Relaxed surfaces of Cr7C5 (C2/m)

Miller indices refer to the conventional cell with roughly a = 9.2 Å, b = 2.8 Å, c = 8.7 Å, beta = 105.7°. A slab's termination, or an adsorbate's site, needn't be the most stable one. Unless it was free, the lattice is the bulk crystal's, which may come from another functional.

A (101) slab (20 C and 28 Cr atoms), relaxed in RPBE:
48
Lattice="2.8381 0 0 0 14.1928 0 0 0 24.6404" pbc="T T F"
Cr 1.419 6.017 7.261
Cr 0 8.352 7.436
C 1.419 9.522 7.871
Cr 0 11.013 7.938
C 1.419 12.359 7.92
C 0 6.616 8.312
Cr 0 13.707 8.297
C 1.419 0.893 8.383
Cr 0 2.185 8.848
C 1.419 3.674 8.757
Cr 0 4.829 9.17
Cr 1.419 7.537 9.438
Cr 0 9.699 9.843
Cr 1.419 12.123 9.951
Cr 1.419 0.437 10.414
C 0 1.859 10.736
Cr 1.419 3.34 10.909
C 0 7.678 10.982
C 1.419 10.405 10.98
C 0 13.159 10.978
C 0 4.754 11.135
Cr 1.419 6.067 11.554
Cr 1.419 8.654 11.95
Cr 0 11.264 12.067
Cr 1.419 13.348 12.574
Cr 0 1.766 12.69
Cr 0 4.353 13.087
C 1.419 5.666 13.505
C 0 0.015 13.66
C 1.419 2.741 13.659
Cr 0 7.08 13.731
C 1.419 11.454 13.662
C 1.419 8.561 13.904
Cr 0 9.983 14.227
Cr 0 12.489 14.69
Cr 1.419 0.721 14.798
Cr 0 2.882 15.202
Cr 1.419 5.591 15.471
Cr 1.419 8.235 15.792
C 0 6.746 15.883
C 1.419 3.804 16.328
C 0 9.526 16.257
Cr 1.419 10.905 16.343
C 0 12.254 16.72
Cr 1.419 13.6 16.702
C 0 0.898 16.77
Cr 1.419 2.068 17.205
Cr 0 4.403 17.38

A (101) slab with N added as an adsorbate (60 C, 84 Cr and 1 N atoms), relaxed in RPBE with the first 72 atoms held:
145
Lattice="8.5144 0 0 0 14.1928 0 0 0 24.6404" pbc="T T F"
Cr 1.419 6.017 6.011
Cr 4.257 6.017 6.011
Cr 7.095 6.017 6.011
Cr 0 8.352 6.186
Cr 2.838 8.352 6.186
Cr 5.676 8.352 6.186
C 1.419 9.522 6.621
C 4.257 9.522 6.621
C 7.095 9.522 6.621
Cr 0 11.013 6.688
Cr 2.838 11.013 6.688
Cr 5.676 11.013 6.688
C 1.419 12.359 6.67
C 4.257 12.359 6.67
C 7.095 12.359 6.67
Cr 0 13.707 7.047
Cr 2.838 13.707 7.047
Cr 5.676 13.707 7.047
C 1.419 0.893 7.133
C 4.257 0.893 7.133
C 7.095 0.893 7.133
C 0 6.616 7.062
C 2.838 6.616 7.062
C 5.676 6.616 7.062
C 1.419 3.674 7.508
C 4.257 3.674 7.508
C 7.095 3.674 7.508
Cr 0 2.185 7.598
Cr 2.838 2.185 7.598
Cr 5.676 2.185 7.598
Cr 0 4.829 7.92
Cr 2.838 4.829 7.92
Cr 5.676 4.829 7.92
Cr 1.419 7.537 8.188
Cr 4.257 7.537 8.188
Cr 7.095 7.537 8.188
Cr 0 9.699 8.593
Cr 2.838 9.699 8.593
Cr 5.676 9.699 8.593
Cr 1.419 12.123 8.701
Cr 4.257 12.123 8.701
Cr 7.095 12.123 8.701
Cr 1.419 0.437 9.164
Cr 4.257 0.437 9.164
Cr 7.095 0.437 9.164
C 0 1.859 9.486
C 2.838 1.859 9.486
C 5.676 1.859 9.486
Cr 1.419 3.34 9.659
Cr 4.257 3.34 9.659
Cr 7.095 3.34 9.659
C 0 7.678 9.732
C 2.838 7.678 9.732
C 5.676 7.678 9.732
C 1.419 10.405 9.73
C 4.257 10.405 9.73
C 7.095 10.405 9.73
C 0 13.159 9.728
C 2.838 13.159 9.728
C 5.676 13.159 9.728
C 0 4.754 9.885
C 2.838 4.754 9.885
C 5.676 4.754 9.885
Cr 1.419 6.067 10.304
Cr 4.257 6.067 10.304
Cr 7.095 6.067 10.304
Cr 1.419 8.654 10.7
Cr 4.257 8.654 10.7
Cr 7.095 8.654 10.7
Cr 0 11.264 10.817
Cr 2.838 11.264 10.817
Cr 5.676 11.264 10.817
Cr 1.419 13.345 11.311
Cr 4.264 13.341 11.316
Cr 7.088 13.341 11.316
Cr 2.84 1.768 11.437
Cr 8.513 1.768 11.437
Cr 5.676 1.774 11.451
Cr 0.009 4.341 11.849
Cr 2.829 4.341 11.849
Cr 5.676 4.365 11.828
C 1.419 5.684 12.255
C 4.253 5.664 12.256
C 7.099 5.664 12.256
C 0.002 0.009 12.382
C 2.836 0.009 12.382
C 5.676 0.028 12.397
C 4.263 2.749 12.416
C 7.09 2.749 12.416
C 1.419 2.752 12.401
C 1.419 11.454 12.403
C 4.26 11.464 12.426
C 7.093 11.464 12.426
Cr 2.849 7.106 12.474
Cr 5.676 7.057 12.498
Cr 8.503 7.106 12.474
C 1.419 8.58 12.653
C 4.271 8.561 12.661
C 7.081 8.561 12.661
Cr 2.854 9.993 12.977
Cr 5.676 9.989 12.978
Cr 8.498 9.993 12.977
Cr 0.02 12.498 13.437
Cr 2.818 12.498 13.437
Cr 5.676 12.523 13.439
Cr 1.419 0.749 13.523
Cr 4.234 0.732 13.518
Cr 7.118 0.732 13.518
Cr 2.895 2.887 13.975
Cr 5.676 2.888 13.998
Cr 8.457 2.887 13.975
Cr 1.419 5.608 14.203
Cr 4.194 5.561 14.209
Cr 7.158 5.561 14.209
Cr 1.419 8.262 14.537
C 0.014 6.792 14.574
C 2.824 6.792 14.574
Cr 4.263 8.232 14.554
Cr 7.09 8.232 14.554
C 5.676 6.638 14.722
C 1.419 3.796 14.97
C 2.841 9.549 15.012
C 5.676 9.54 15.007
C 8.511 9.549 15.012
Cr 1.419 10.941 15.095
Cr 4.245 10.916 15.081
Cr 7.108 10.916 15.081
C 2.893 1.014 15.214
C 8.459 1.014 15.214
C 4.261 3.817 15.155
C 7.091 3.817 15.155
C 5.676 12.272 15.412
Cr 1.419 13.642 15.417
C 2.844 12.313 15.495
C 8.509 12.313 15.495
Cr 4.287 13.609 15.499
Cr 7.065 13.609 15.499
Cr 4.36 1.98 15.915
Cr 6.993 1.98 15.915
Cr 1.419 2.095 15.997
Cr 5.676 4.629 16.047
C 5.676 0.677 16.346
Cr 0.119 4.197 16.283
Cr 2.72 4.197 16.283
N 1.419 3.429 17.379

A (101) slab with N added as an adsorbate (60 C, 84 Cr and 1 N atoms), relaxed in RPBE with the first 72 atoms held:
145
Lattice="8.5144 0 0 0 14.1928 0 0 0 24.6404" pbc="T T F"
Cr 1.419 6.017 6.011
Cr 4.257 6.017 6.011
Cr 7.095 6.017 6.011
Cr 0 8.352 6.186
Cr 2.838 8.352 6.186
Cr 5.676 8.352 6.186
C 1.419 9.522 6.621
C 4.257 9.522 6.621
C 7.095 9.522 6.621
Cr 0 11.013 6.688
Cr 2.838 11.013 6.688
Cr 5.676 11.013 6.688
C 1.419 12.359 6.67
C 4.257 12.359 6.67
C 7.095 12.359 6.67
Cr 0 13.707 7.047
Cr 2.838 13.707 7.047
Cr 5.676 13.707 7.047
C 1.419 0.893 7.133
C 4.257 0.893 7.133
C 7.095 0.893 7.133
C 0 6.616 7.062
C 2.838 6.616 7.062
C 5.676 6.616 7.062
C 1.419 3.674 7.508
C 4.257 3.674 7.508
C 7.095 3.674 7.508
Cr 0 2.185 7.598
Cr 2.838 2.185 7.598
Cr 5.676 2.185 7.598
Cr 0 4.829 7.92
Cr 2.838 4.829 7.92
Cr 5.676 4.829 7.92
Cr 1.419 7.537 8.188
Cr 4.257 7.537 8.188
Cr 7.095 7.537 8.188
Cr 0 9.699 8.593
Cr 2.838 9.699 8.593
Cr 5.676 9.699 8.593
Cr 1.419 12.123 8.701
Cr 4.257 12.123 8.701
Cr 7.095 12.123 8.701
Cr 1.419 0.437 9.164
Cr 4.257 0.437 9.164
Cr 7.095 0.437 9.164
C 0 1.859 9.486
C 2.838 1.859 9.486
C 5.676 1.859 9.486
Cr 1.419 3.34 9.659
Cr 4.257 3.34 9.659
Cr 7.095 3.34 9.659
C 0 7.678 9.732
C 2.838 7.678 9.732
C 5.676 7.678 9.732
C 1.419 10.405 9.73
C 4.257 10.405 9.73
C 7.095 10.405 9.73
C 0 13.159 9.728
C 2.838 13.159 9.728
C 5.676 13.159 9.728
C 0 4.754 9.885
C 2.838 4.754 9.885
C 5.676 4.754 9.885
Cr 1.419 6.067 10.304
Cr 4.257 6.067 10.304
Cr 7.095 6.067 10.304
Cr 1.419 8.654 10.7
Cr 4.257 8.654 10.7
Cr 7.095 8.654 10.7
Cr 0 11.264 10.817
Cr 2.838 11.264 10.817
Cr 5.676 11.264 10.817
Cr 1.432 13.344 11.311
Cr 4.257 13.337 11.326
Cr 7.082 13.344 11.311
Cr 0 1.765 11.429
Cr 2.832 1.758 11.44
Cr 5.682 1.758 11.44
Cr 2.847 4.355 11.84
Cr 5.668 4.355 11.84
Cr 0 4.357 11.853
C 1.424 5.667 12.258
C 4.257 5.664 12.256
C 7.091 5.667 12.258
C 2.854 0.022 12.414
C 5.66 0.022 12.414
C 1.415 2.739 12.419
C 4.257 2.728 12.411
C 7.099 2.739 12.419
C 1.42 11.461 12.411
C 4.257 11.471 12.443
C 7.094 11.461 12.411
C 0 14.191 12.37
Cr 0 7.084 12.488
Cr 2.843 7.075 12.487
Cr 5.671 7.075 12.487
C 1.419 8.565 12.656
C 4.257 8.561 12.654
C 7.095 8.565 12.656
Cr 0 9.993 12.979
Cr 2.841 9.99 12.972
Cr 5.674 9.99 12.972
Cr 0 12.492 13.449
Cr 2.814 12.516 13.446
Cr 5.7 12.516 13.446
Cr 1.386 0.746 13.508
Cr 7.129 0.746 13.508
Cr 4.257 0.72 13.559
Cr 2.83 2.909 13.936
Cr 5.685 2.909 13.936
Cr 0 2.919 13.954
Cr 1.414 5.579 14.215
Cr 4.257 5.572 14.248
Cr 7.1 5.579 14.215
Cr 1.416 8.239 14.543
Cr 4.257 8.239 14.546
Cr 7.098 8.239 14.543
C 0 6.745 14.627
C 2.833 6.743 14.636
C 5.681 6.743 14.636
C 0 1.008 15.045
C 0 9.537 15.02
C 2.834 9.542 15.002
C 5.68 9.542 15.002
C 4.257 3.729 15.06
C 1.443 3.79 15.112
C 7.072 3.79 15.112
Cr 1.401 10.919 15.089
Cr 4.257 10.914 15.07
Cr 7.114 10.919 15.089
C 2.844 12.273 15.441
C 5.671 12.273 15.441
C 0 12.312 15.527
Cr 1.463 13.604 15.484
Cr 7.051 13.604 15.484
Cr 4.257 13.631 15.559
Cr 1.356 2.003 16.027
Cr 4.257 1.985 16.045
Cr 7.158 2.003 16.027
Cr 2.899 4.425 16.1
Cr 5.616 4.425 16.1
C 2.806 0.765 16.168
C 5.708 0.765 16.168
Cr 0 4.25 16.253
N 0 2.754 17.186

A (101) slab with O added as an adsorbate (60 C, 84 Cr and 1 O atoms), relaxed in RPBE with the first 72 atoms held:
145
Lattice="8.5144 0 0 0 14.1928 0 0 0 24.6404" pbc="T T F"
Cr 1.419 6.017 6.011
Cr 4.257 6.017 6.011
Cr 7.095 6.017 6.011
Cr 0 8.352 6.186
Cr 2.838 8.352 6.186
Cr 5.676 8.352 6.186
C 1.419 9.522 6.621
C 4.257 9.522 6.621
C 7.095 9.522 6.621
Cr 0 11.013 6.688
Cr 2.838 11.013 6.688
Cr 5.676 11.013 6.688
C 1.419 12.359 6.67
C 4.257 12.359 6.67
C 7.095 12.359 6.67
Cr 0 13.707 7.047
Cr 2.838 13.707 7.047
Cr 5.676 13.707 7.047
C 1.419 0.893 7.133
C 4.257 0.893 7.133
C 7.095 0.893 7.133
C 0 6.616 7.062
C 2.838 6.616 7.062
C 5.676 6.616 7.062
C 1.419 3.674 7.508
C 4.257 3.674 7.508
C 7.095 3.674 7.508
Cr 0 2.185 7.598
Cr 2.838 2.185 7.598
Cr 5.676 2.185 7.598
Cr 0 4.829 7.92
Cr 2.838 4.829 7.92
Cr 5.676 4.829 7.92
Cr 1.419 7.537 8.188
Cr 4.257 7.537 8.188
Cr 7.095 7.537 8.188
Cr 0 9.699 8.593
Cr 2.838 9.699 8.593
Cr 5.676 9.699 8.593
Cr 1.419 12.123 8.701
Cr 4.257 12.123 8.701
Cr 7.095 12.123 8.701
Cr 1.419 0.437 9.164
Cr 4.257 0.437 9.164
Cr 7.095 0.437 9.164
C 0 1.859 9.486
C 2.838 1.859 9.486
C 5.676 1.859 9.486
Cr 1.419 3.34 9.659
Cr 4.257 3.34 9.659
Cr 7.095 3.34 9.659
C 0 7.678 9.732
C 2.838 7.678 9.732
C 5.676 7.678 9.732
C 1.419 10.405 9.73
C 4.257 10.405 9.73
C 7.095 10.405 9.73
C 0 13.159 9.728
C 2.838 13.159 9.728
C 5.676 13.159 9.728
C 0 4.754 9.885
C 2.838 4.754 9.885
C 5.676 4.754 9.885
Cr 1.419 6.067 10.304
Cr 4.257 6.067 10.304
Cr 7.095 6.067 10.304
Cr 1.419 8.654 10.7
Cr 4.257 8.654 10.7
Cr 7.095 8.654 10.7
Cr 0 11.264 10.817
Cr 2.838 11.264 10.817
Cr 5.676 11.264 10.817
Cr 1.419 13.346 11.308
Cr 4.262 13.343 11.321
Cr 7.09 13.343 11.321
Cr 2.845 1.779 11.442
Cr 8.507 1.779 11.442
Cr 5.676 1.789 11.464
Cr 5.676 4.359 11.84
Cr 0.013 4.336 11.854
Cr 2.825 4.336 11.854
C 1.419 5.697 12.226
C 4.254 5.666 12.243
C 7.098 5.666 12.243
C 0 0.018 12.384
C 2.839 0.018 12.384
C 5.676 0.034 12.398
C 1.419 2.757 12.402
C 1.419 11.447 12.402
C 4.26 11.461 12.43
C 7.092 11.461 12.43
C 4.27 2.751 12.452
C 7.082 2.751 12.452
Cr 2.868 7.114 12.475
Cr 5.676 7.066 12.459
Cr 8.484 7.114 12.475
C 1.419 8.575 12.651
C 4.277 8.558 12.665
C 7.076 8.558 12.665
Cr 2.856 9.985 12.976
Cr 5.676 9.975 12.983
Cr 8.496 9.985 12.976
Cr 0.027 12.499 13.433
Cr 2.812 12.499 13.433
Cr 5.676 12.525 13.437
Cr 4.236 0.74 13.517
Cr 7.116 0.74 13.517
Cr 1.419 0.774 13.503
Cr 2.917 2.926 13.996
Cr 8.435 2.926 13.996
Cr 5.676 2.946 14.052
Cr 4.167 5.519 14.179
Cr 7.186 5.519 14.179
Cr 1.419 5.558 14.151
C 0.016 6.778 14.529
C 2.822 6.778 14.529
Cr 1.419 8.226 14.527
Cr 4.274 8.209 14.563
Cr 7.078 8.209 14.563
C 1.419 3.771 14.996
C 5.676 6.545 14.952
C 2.849 9.521 15.007
C 5.676 9.519 15.012
C 8.504 9.521 15.007
Cr 1.419 10.907 15.089
Cr 4.251 10.904 15.077
Cr 7.101 10.904 15.077
C 2.897 0.958 15.224
C 8.455 0.958 15.224
C 4.289 3.847 15.284
C 7.064 3.847 15.284
C 5.676 12.257 15.416
Cr 1.419 13.597 15.41
C 2.847 12.29 15.493
C 8.506 12.29 15.493
Cr 4.294 13.595 15.5
Cr 7.059 13.595 15.5
Cr 1.419 2.024 15.863
Cr 4.305 1.977 15.937
Cr 7.048 1.977 15.937
Cr 5.676 4.884 16.026
C 5.676 0.705 16.326
Cr 0.194 4.299 16.307
Cr 2.644 4.299 16.307
O 1.419 4.894 17.516

A (101) slab (60 C and 84 Cr atoms), relaxed in RPBE with the first 72 atoms held:
144
Lattice="8.5144 0 0 0 14.1928 0 0 0 24.6404" pbc="T T F"
Cr 1.419 6.017 6.011
Cr 4.257 6.017 6.011
Cr 7.095 6.017 6.011
Cr 0 8.352 6.186
Cr 2.838 8.352 6.186
Cr 5.676 8.352 6.186
C 1.419 9.522 6.621
C 4.257 9.522 6.621
C 7.095 9.522 6.621
Cr 0 11.013 6.688
Cr 2.838 11.013 6.688
Cr 5.676 11.013 6.688
C 1.419 12.359 6.67
C 4.257 12.359 6.67
C 7.095 12.359 6.67
Cr 0 13.707 7.047
Cr 2.838 13.707 7.047
Cr 5.676 13.707 7.047
C 1.419 0.893 7.133
C 4.257 0.893 7.133
C 7.095 0.893 7.133
C 0 6.616 7.062
C 2.838 6.616 7.062
C 5.676 6.616 7.062
C 1.419 3.674 7.508
C 4.257 3.674 7.508
C 7.095 3.674 7.508
Cr 0 2.185 7.598
Cr 2.838 2.185 7.598
Cr 5.676 2.185 7.598
Cr 0 4.829 7.92
Cr 2.838 4.829 7.92
Cr 5.676 4.829 7.92
Cr 1.419 7.537 8.188
Cr 4.257 7.537 8.188
Cr 7.095 7.537 8.188
Cr 0 9.699 8.593
Cr 2.838 9.699 8.593
Cr 5.676 9.699 8.593
Cr 1.419 12.123 8.701
Cr 4.257 12.123 8.701
Cr 7.095 12.123 8.701
Cr 1.419 0.437 9.164
Cr 4.257 0.437 9.164
Cr 7.095 0.437 9.164
C 0 1.859 9.486
C 2.838 1.859 9.486
C 5.676 1.859 9.486
Cr 1.419 3.34 9.659
Cr 4.257 3.34 9.659
Cr 7.095 3.34 9.659
C 0 7.678 9.732
C 2.838 7.678 9.732
C 5.676 7.678 9.732
C 1.419 10.405 9.73
C 4.257 10.405 9.73
C 7.095 10.405 9.73
C 0 13.159 9.728
C 2.838 13.159 9.728
C 5.676 13.159 9.728
C 0 4.754 9.885
C 2.838 4.754 9.885
C 5.676 4.754 9.885
Cr 1.419 6.067 10.304
Cr 4.257 6.067 10.304
Cr 7.095 6.067 10.304
Cr 1.419 8.654 10.7
Cr 4.257 8.654 10.7
Cr 7.095 8.654 10.7
Cr 0 11.264 10.817
Cr 2.838 11.264 10.817
Cr 5.676 11.264 10.817
Cr 1.419 13.347 11.312
Cr 4.263 13.342 11.321
Cr 7.089 13.342 11.321
Cr 0.003 1.777 11.443
Cr 2.835 1.777 11.443
Cr 5.676 1.779 11.458
Cr 5.676 4.364 11.845
Cr 0.012 4.345 11.854
Cr 2.827 4.345 11.854
C 1.419 5.695 12.239
C 4.253 5.68 12.225
C 7.099 5.68 12.225
C 0 0.013 12.387
C 2.838 0.013 12.387
C 5.676 0.03 12.403
C 4.257 2.743 12.431
C 7.096 2.743 12.431
C 1.419 2.753 12.435
C 1.419 11.443 12.403
C 4.26 11.457 12.43
C 7.092 11.457 12.43
Cr 2.857 7.111 12.485
Cr 5.676 7.084 12.455
Cr 8.495 7.111 12.485
C 1.419 8.57 12.659
C 4.273 8.558 12.668
C 7.08 8.558 12.668
Cr 2.853 9.977 12.982
Cr 5.676 9.973 12.985
Cr 8.5 9.977 12.982
Cr 0.025 12.491 13.432
Cr 2.814 12.491 13.432
Cr 5.676 12.52 13.439
Cr 4.232 0.734 13.52
Cr 7.12 0.734 13.52
Cr 1.419 0.751 13.521
Cr 2.869 2.91 13.986
Cr 5.676 2.913 14.002
Cr 8.484 2.91 13.986
Cr 4.19 5.528 14.16
Cr 7.163 5.528 14.16
Cr 1.419 5.555 14.19
Cr 1.419 8.222 14.545
C 0.011 6.756 14.574
C 2.827 6.756 14.574
Cr 4.271 8.206 14.567
Cr 7.082 8.206 14.567
C 5.676 6.539 14.929
C 2.847 9.52 15.013
C 5.676 9.515 15.017
C 8.505 9.52 15.013
C 1.419 3.797 15.108
Cr 1.419 10.91 15.092
Cr 4.253 10.902 15.08
Cr 7.1 10.902 15.08
C 2.886 0.974 15.247
C 8.467 0.974 15.247
C 4.296 3.818 15.185
C 7.056 3.818 15.185
C 5.676 12.259 15.42
Cr 1.419 13.605 15.416
C 2.847 12.291 15.489
C 8.505 12.291 15.489
Cr 4.292 13.601 15.5
Cr 7.06 13.601 15.5
Cr 4.314 1.985 15.933
Cr 7.038 1.985 15.933
Cr 1.419 2.05 15.927
Cr 5.676 4.839 16.003
Cr 0.016 4.339 16.196
Cr 2.823 4.339 16.196
C 5.676 0.705 16.321

A (101) slab with O added as an adsorbate (60 C, 84 Cr and 1 O atoms), relaxed in RPBE with the first 72 atoms held:
145
Lattice="8.5144 0 0 0 14.1928 0 0 0 24.6404" pbc="T T F"
Cr 1.419 6.017 6.011
Cr 4.257 6.017 6.011
Cr 7.095 6.017 6.011
Cr 0 8.352 6.186
Cr 2.838 8.352 6.186
Cr 5.676 8.352 6.186
C 1.419 9.522 6.621
C 4.257 9.522 6.621
C 7.095 9.522 6.621
Cr 0 11.013 6.688
Cr 2.838 11.013 6.688
Cr 5.676 11.013 6.688
C 1.419 12.359 6.67
C 4.257 12.359 6.67
C 7.095 12.359 6.67
Cr 0 13.707 7.047
Cr 2.838 13.707 7.047
Cr 5.676 13.707 7.047
C 1.419 0.893 7.133
C 4.257 0.893 7.133
C 7.095 0.893 7.133
C 0 6.616 7.062
C 2.838 6.616 7.062
C 5.676 6.616 7.062
C 1.419 3.674 7.508
C 4.257 3.674 7.508
C 7.095 3.674 7.508
Cr 0 2.185 7.598
Cr 2.838 2.185 7.598
Cr 5.676 2.185 7.598
Cr 0 4.829 7.92
Cr 2.838 4.829 7.92
Cr 5.676 4.829 7.92
Cr 1.419 7.537 8.188
Cr 4.257 7.537 8.188
Cr 7.095 7.537 8.188
Cr 0 9.699 8.593
Cr 2.838 9.699 8.593
Cr 5.676 9.699 8.593
Cr 1.419 12.123 8.701
Cr 4.257 12.123 8.701
Cr 7.095 12.123 8.701
Cr 1.419 0.437 9.164
Cr 4.257 0.437 9.164
Cr 7.095 0.437 9.164
C 0 1.859 9.486
C 2.838 1.859 9.486
C 5.676 1.859 9.486
Cr 1.419 3.34 9.659
Cr 4.257 3.34 9.659
Cr 7.095 3.34 9.659
C 0 7.678 9.732
C 2.838 7.678 9.732
C 5.676 7.678 9.732
C 1.419 10.405 9.73
C 4.257 10.405 9.73
C 7.095 10.405 9.73
C 0 13.159 9.728
C 2.838 13.159 9.728
C 5.676 13.159 9.728
C 0 4.754 9.885
C 2.838 4.754 9.885
C 5.676 4.754 9.885
Cr 1.419 6.067 10.304
Cr 4.257 6.067 10.304
Cr 7.095 6.067 10.304
Cr 1.419 8.654 10.7
Cr 4.257 8.654 10.7
Cr 7.095 8.654 10.7
Cr 0 11.264 10.817
Cr 2.838 11.264 10.817
Cr 5.676 11.264 10.817
Cr 1.419 13.345 11.31
Cr 4.264 13.34 11.315
Cr 7.089 13.34 11.315
Cr -0.001 1.763 11.434
Cr 2.839 1.763 11.434
Cr 5.676 1.769 11.444
Cr 0.007 4.342 11.846
Cr 2.831 4.343 11.846
Cr 5.676 4.366 11.831
C 1.419 5.672 12.269
C 4.254 5.66 12.27
C 7.098 5.66 12.27
C 0 0.006 12.382
C 2.838 0.006 12.382
C 5.676 0.026 12.395
C 1.419 2.748 12.394
C 4.26 2.745 12.41
C 7.092 2.745 12.41
C 1.419 11.457 12.4
C 4.259 11.468 12.426
C 7.093 11.468 12.426
Cr 2.845 7.093 12.479
Cr 5.676 7.063 12.494
Cr 8.508 7.093 12.479
C 1.419 8.578 12.653
C 4.265 8.565 12.656
C 7.088 8.565 12.656
Cr 2.848 9.999 12.975
Cr 5.676 9.995 12.974
Cr 8.504 9.999 12.975
Cr 0.023 12.5 13.439
Cr 2.816 12.5 13.439
Cr 5.676 12.526 13.438
Cr 1.419 0.743 13.522
Cr 4.236 0.731 13.517
Cr 7.116 0.731 13.517
Cr 2.881 2.876 13.973
Cr 5.676 2.9 13.974
Cr 8.472 2.876 13.973
Cr 1.419 5.614 14.225
Cr 4.226 5.585 14.231
Cr 7.126 5.585 14.231
Cr 4.26 8.248 14.546
Cr 7.093 8.248 14.546
Cr 1.419 8.267 14.539
C 0.007 6.792 14.589
C 2.831 6.792 14.589
C 5.676 6.72 14.659
C 1.419 3.788 14.968
C 0.001 9.558 15.011
C 2.837 9.558 15.011
C 5.676 9.555 15.001
C 4.247 3.818 15.125
C 7.105 3.818 15.125
Cr 1.419 10.946 15.098
Cr 4.242 10.925 15.08
Cr 7.11 10.925 15.08
C 2.892 1.029 15.206
C 8.461 1.029 15.206
C 5.676 12.28 15.408
Cr 1.419 13.647 15.421
C 2.842 12.32 15.498
C 8.51 12.32 15.498
Cr 4.285 13.616 15.499
Cr 7.067 13.616 15.499
Cr 4.368 1.995 15.929
Cr 6.985 1.995 15.928
Cr 1.419 2.096 16.003
Cr 5.676 4.432 16.132
C 5.676 0.677 16.331
Cr 0.106 4.204 16.259
Cr 2.732 4.204 16.259
O 1.418 3.43 17.431

A (101) slab with O added as an adsorbate (60 C, 84 Cr and 1 O atoms), relaxed in RPBE with the first 72 atoms held:
145
Lattice="8.5144 0 0 0 14.1928 0 0 0 24.6404" pbc="T T F"
Cr 1.419 6.017 6.011
Cr 4.257 6.017 6.011
Cr 7.095 6.017 6.011
Cr 0 8.352 6.186
Cr 2.838 8.352 6.186
Cr 5.676 8.352 6.186
C 1.419 9.522 6.621
C 4.257 9.522 6.621
C 7.095 9.522 6.621
Cr 0 11.013 6.688
Cr 2.838 11.013 6.688
Cr 5.676 11.013 6.688
C 1.419 12.359 6.67
C 4.257 12.359 6.67
C 7.095 12.359 6.67
Cr 0 13.707 7.047
Cr 2.838 13.707 7.047
Cr 5.676 13.707 7.047
C 1.419 0.893 7.133
C 4.257 0.893 7.133
C 7.095 0.893 7.133
C 0 6.616 7.062
C 2.838 6.616 7.062
C 5.676 6.616 7.062
C 1.419 3.674 7.508
C 4.257 3.674 7.508
C 7.095 3.674 7.508
Cr 0 2.185 7.598
Cr 2.838 2.185 7.598
Cr 5.676 2.185 7.598
Cr 0 4.829 7.92
Cr 2.838 4.829 7.92
Cr 5.676 4.829 7.92
Cr 1.419 7.537 8.188
Cr 4.257 7.537 8.188
Cr 7.095 7.537 8.188
Cr 0 9.699 8.593
Cr 2.838 9.699 8.593
Cr 5.676 9.699 8.593
Cr 1.419 12.123 8.701
Cr 4.257 12.123 8.701
Cr 7.095 12.123 8.701
Cr 1.419 0.437 9.164
Cr 4.257 0.437 9.164
Cr 7.095 0.437 9.164
C 0 1.859 9.486
C 2.838 1.859 9.486
C 5.676 1.859 9.486
Cr 1.419 3.34 9.659
Cr 4.257 3.34 9.659
Cr 7.095 3.34 9.659
C 0 7.678 9.732
C 2.838 7.678 9.732
C 5.676 7.678 9.732
C 1.419 10.405 9.73
C 4.257 10.405 9.73
C 7.095 10.405 9.73
C 0 13.159 9.728
C 2.838 13.159 9.728
C 5.676 13.159 9.728
C 0 4.754 9.885
C 2.838 4.754 9.885
C 5.676 4.754 9.885
Cr 1.419 6.067 10.304
Cr 4.257 6.067 10.304
Cr 7.095 6.067 10.304
Cr 1.419 8.654 10.7
Cr 4.257 8.654 10.7
Cr 7.095 8.654 10.7
Cr 0 11.264 10.817
Cr 2.838 11.264 10.817
Cr 5.676 11.264 10.817
Cr 1.421 13.341 11.306
Cr 4.263 13.34 11.32
Cr 7.088 13.341 11.315
Cr 0.01 1.767 11.436
Cr 2.834 1.773 11.443
Cr 5.671 1.763 11.446
Cr 8.512 4.34 11.849
Cr 2.837 4.352 11.84
Cr 5.682 4.352 11.832
C 7.094 5.673 12.245
C 1.418 5.658 12.278
C 4.258 5.652 12.277
C 0.003 0.009 12.377
C 2.84 0.009 12.383
C 5.674 0.026 12.404
C 4.247 2.74 12.419
C 7.096 2.743 12.385
C 1.43 2.759 12.423
C 1.419 11.454 12.395
C 4.259 11.469 12.43
C 7.094 11.468 12.427
Cr 0.009 7.095 12.473
Cr 2.839 7.063 12.497
Cr 5.664 7.084 12.478
C 7.092 8.572 12.649
C 1.427 8.568 12.656
C 4.25 8.565 12.655
Cr 0.001 9.998 12.973
Cr 2.841 9.996 12.98
Cr 5.67 9.996 12.968
Cr 0.025 12.5 13.439
Cr 2.809 12.498 13.44
Cr 5.68 12.527 13.443
Cr 1.419 0.748 13.517
Cr 4.227 0.726 13.527
Cr 7.126 0.745 13.503
Cr 0.024 2.901 13.972
Cr 2.849 2.894 13.996
Cr 5.637 2.908 13.968
Cr 1.386 5.574 14.24
Cr 4.271 5.582 14.247
Cr 7.107 5.585 14.181
Cr 1.424 8.247 14.544
Cr 4.251 8.249 14.545
Cr 7.093 8.252 14.53
C 2.829 6.736 14.635
C 5.688 6.77 14.583
C 8.508 6.791 14.551
C 7.089 3.796 14.986
C 0.006 9.549 15.008
C 2.835 9.547 15.015
C 5.672 9.549 14.996
C 4.261 3.831 15.139
Cr 1.419 10.927 15.097
Cr 4.244 10.922 15.081
Cr 7.108 10.918 15.079
C 8.477 0.983 15.186
C 1.416 3.822 15.161
C 2.887 0.99 15.251
C 5.676 12.27 15.414
Cr 1.42 13.608 15.425
C 2.844 12.303 15.5
C 8.506 12.302 15.502
Cr 4.284 13.618 15.507
Cr 7.062 13.608 15.499
Cr 4.337 2.017 15.948
Cr 7.012 1.991 15.88
Cr 1.41 2.053 15.934
Cr 2.848 4.328 16.228
C 5.679 0.697 16.297
Cr 8.338 4.26 16.318
Cr 5.828 4.372 16.254
O 7.086 4.841 17.49
